Relaxed crystal structures

Ti4NbTe8 (C2/m), relaxed in r2SCAN+rVV10:
{"group": "C2/m", "cell": {"a": 12.732, "b": 7.895, "c": 9.193, "beta": 132.77}, "sites": [["Ti", "4g", 0, 0.2864, 0], ["Ti", "4i", 0.2532, 0, 0.5184], ["Nb", "2c", 0, 0, 0.5], ["Te", "4i", 0.0334, 0, 0.8379], ["Te", "4i", 0.4495, 0, 0.1775], ["Te", "8j", 0.2081, 0.2564, 0.6731]]}

Ti4NbTe8 (Cm), relaxed in r2SCAN+rVV10:
{"group": "Cm", "cell": {"a": 12.688, "b": 7.861, "c": 9.202, "beta": 132.9}, "sites": [["Ti", "4b", 0, 0.2879, 0], ["Nb", "2a", 0.2732, 0, 0.5555], ["Ti", "2a", 0.7534, 0, 0.4958], ["Ti", "2a", 0.0089, 0, 0.5087], ["Te", "2a", 0.0417, 0, 0.8452], ["Te", "2a", 0.9808, 0, 0.1819], ["Te", "2a", 0.4558, 0, 0.1873], ["Te", "2a", 0.5706, 0, 0.8483], ["Te", "4b", 0.2085, 0.2605, 0.687], ["Te", "4b", 0.7979, 0.2541, 0.3393]]}
